Relaxed structures: Pbcm PbO(100) on Fm-3m Ba2MgWO6(111)

2 cells of PbO(100) on 2 of Ba2MgWO6(111), with [010] along [1-10]; the film is strained by +4.7% and +3.8% in the plane and −1.7% along its normal. The learned potential PET-MAD placed the film on the substrate, for up to three pairs of terminations. DFT then relaxed up to 6 Å on each side of the interface, with the rest of the substrate held and the rest of the film rigid, and the same atoms of each slab alone.

The interface (16 Ba, 8 Mg, 80 O, 32 Pb and 8 W atoms), relaxed in r2SCAN+rVV10:
144
Lattice="-2.8552 4.9454 0 -8.5656 -4.9454 0 0 0 53.76" pbc="T T F"
Mg -2.86 -1.651 6.94
O -2.859 0.101 7.502
O -4.197 2.421 7.508
Ba -11.287 0.075 7.586
O -7.217 2.425 7.559
O -7.057 -2.514 7.718
Ba -5.851 -0.082 7.707
O -8.562 0.088 7.72
O -1.51 2.428 7.659
W -5.747 -3.318 8.721
W -2.816 1.67 8.672
O -4.236 0.848 9.785
O -1.504 0.822 9.802
O -2.892 3.225 9.806
O -5.668 -1.701 9.867
Ba -8.557 -1.644 9.865
O -9.939 0.855 9.884
O -7.161 0.884 9.866
Ba -5.729 3.285 10.023
Mg -8.564 -4.945 11.073
Mg -5.711 0 11.06
Ba -5.71 -3.297 12.247
Ba -2.855 1.649 12.247
O -8.566 -3.224 12.298
O -9.93 -0.86 12.298
O -7.201 -0.86 12.298
O -4.22 -0.86 12.298
O -1.49 -0.861 12.298
O -5.71 1.721 12.298
W -8.566 -1.648 13.412
W -2.855 -1.648 13.412
O -9.93 -2.436 14.527
O -7.201 -2.436 14.527
O -4.22 -2.436 14.527
O -8.566 -0.072 14.527
O -2.855 -0.072 14.527
O -4.346 2.509 14.527
Ba -5.71 0 14.578
Ba 0 0 14.578
Mg -5.71 -3.297 15.743
Mg -2.855 1.649 15.743
Ba -8.566 -1.648 16.909
Ba -2.855 -1.648 16.909
O -7.201 -4.157 16.96
O -5.71 -1.576 16.96
O -7.075 0.788 16.96
O -4.346 0.788 16.96
O -1.365 0.788 16.96
O -2.855 3.369 16.96
W -5.71 0 18.075
W 0 0 18.075
O -8.566 -3.369 19.189
Ba -5.71 -3.297 19.24
O -10.056 -0.788 19.189
O -7.075 -0.788 19.189
O -4.346 -0.788 19.189
O -1.365 -0.788 19.189
O -5.71 1.576 19.189
Ba -2.855 1.649 19.24
Mg -2.861 -1.65 20.415
Mg -8.556 -1.641 20.383
Ba -5.712 0 21.531
O -7.066 -2.502 21.648
Ba -11.406 0.005 21.612
O -2.885 0.065 21.616
O -4.237 2.456 21.639
O -1.507 2.452 21.61
O -8.529 0.073 21.65
O -7.178 2.443 21.68
W -8.567 1.646 22.818
W -2.847 1.649 22.755
Ba -8.646 -1.71 23.719
Ba -2.716 -1.565 23.813
O -9.891 0.849 23.822
O -1.524 0.846 23.792
O -5.737 -1.703 23.899
O -4.261 0.829 23.855
O -7.194 0.87 23.934
O -2.864 3.136 23.903
Mg -5.718 -0.005 24.828
Pb -11.28 0.047 26.365
Pb -3.24 1.567 26.359
Pb -7.26 2.267 26.623
O -5.743 0.493 26.769
O -4.472 3.449 26.783
Pb -7.905 -1.226 26.95
O -10.134 -1.791 27.205
O -8.727 0.798 27.396
O -8.661 -4.157 28.623
O -3.035 0.845 28.632
O -4.223 -1.837 28.691
O -7.237 -1.54 28.957
Pb -2.052 -1.15 28.972
Pb -5.398 0.017 29.062
Pb -1.511 2.339 29.331
Pb -6.618 -3.634 29.44
Pb -4.362 -2.461 32.378
Pb -8.047 -1.009 32.373
Pb -0.079 0.012 32.378
Pb -3.764 1.464 32.373
O -10.186 -1.741 32.945
O -5.903 0.731 32.945
O -8.915 0.997 32.944
O -4.632 3.469 32.944
O -8.755 -4.208 34.479
O -4.472 -1.735 34.479
O -7.485 -1.471 34.474
O -3.203 1.002 34.474
Pb -6.621 -3.482 35.044
Pb -2.338 -1.009 35.044
Pb -5.786 0.013 35.046
Pb -1.503 2.486 35.046
Pb -4.362 -2.461 38.193
Pb -8.047 -1.009 38.188
Pb -0.079 0.012 38.193
Pb -3.764 1.464 38.188
O -10.186 -1.741 38.76
O -5.903 0.731 38.76
O -8.915 0.997 38.759
O -4.632 3.469 38.759
O -8.755 -4.208 40.294
O -4.472 -1.735 40.294
O -7.485 -1.471 40.289
O -3.203 1.002 40.289
Pb -6.621 -3.482 40.859
Pb -2.338 -1.009 40.859
Pb -5.786 0.013 40.861
Pb -1.503 2.486 40.861
Pb -4.374 -2.489 44.064
Pb -8.067 -1.036 44.067
Pb -0.091 -0.016 44.064
Pb -3.784 1.437 44.067
O -10.172 -1.733 44.644
O -5.89 0.74 44.644
O -8.885 0.982 44.645
O -4.602 3.454 44.645
O -8.736 -4.199 46.15
O -4.454 -1.726 46.15
O -7.449 -1.487 46.153
O -3.166 0.986 46.153
Pb -6.639 -3.509 46.73
Pb -2.356 -1.037 46.73
Pb -5.8 -0.015 46.73
Pb -1.517 2.458 46.73

The strained slab of Pbcm PbO(100) alone (32 O and 32 Pb atoms), relaxed in r2SCAN+rVV10:
64
Lattice="-2.8552 4.9454 0 -8.5656 -4.9454 0 0 0 33.6" pbc="T T F"
Pb -4.34 -2.489 6.69
Pb -8.029 -1.039 6.694
Pb -0.055 -0.018 6.689
Pb -3.747 1.433 6.693
O -10.133 -1.732 7.269
O -5.85 0.74 7.27
O -8.845 0.982 7.269
O -4.563 3.456 7.268
O -8.711 -4.206 8.774
O -4.428 -1.733 8.773
O -7.424 -1.493 8.781
O -3.142 0.981 8.78
Pb -6.605 -3.51 9.356
Pb -2.322 -1.036 9.354
Pb -5.765 -0.017 9.359
Pb -1.483 2.457 9.358
Pb -4.377 -2.42 12.559
Pb -8.062 -0.969 12.554
Pb -0.094 0.052 12.559
Pb -3.779 1.504 12.554
O -10.201 -1.701 13.126
O -5.918 0.772 13.126
O -8.93 1.037 13.125
O -4.647 3.51 13.125
O -8.77 -4.168 14.66
O -4.487 -1.695 14.66
O -7.5 -1.43 14.655
O -3.218 1.042 14.655
Pb -6.636 -3.441 15.225
Pb -2.353 -0.969 15.225
Pb -5.801 0.054 15.227
Pb -1.518 2.526 15.227
Pb -4.377 -2.42 18.374
Pb -8.062 -0.969 18.369
Pb -0.094 0.052 18.374
Pb -3.779 1.504 18.369
O -10.201 -1.701 18.941
O -5.918 0.772 18.941
O -8.93 1.037 18.94
O -4.647 3.51 18.94
O -8.77 -4.168 20.475
O -4.487 -1.695 20.475
O -7.5 -1.43 20.47
O -3.218 1.042 20.47
Pb -6.636 -3.441 21.04
Pb -2.353 -0.969 21.04
Pb -5.801 0.054 21.042
Pb -1.518 2.526 21.042
Pb -4.389 -2.448 24.245
Pb -8.082 -0.996 24.248
Pb -0.106 0.024 24.245
Pb -3.799 1.477 24.248
O -10.188 -1.692 24.825
O -5.905 0.78 24.825
O -8.9 1.022 24.826
O -4.617 3.495 24.826
O -8.752 -4.159 26.331
O -4.469 -1.686 26.331
O -7.464 -1.447 26.334
O -3.181 1.026 26.334
Pb -6.654 -3.469 26.911
Pb -2.371 -0.996 26.911
Pb -5.815 0.026 26.911
Pb -1.532 2.498 26.911
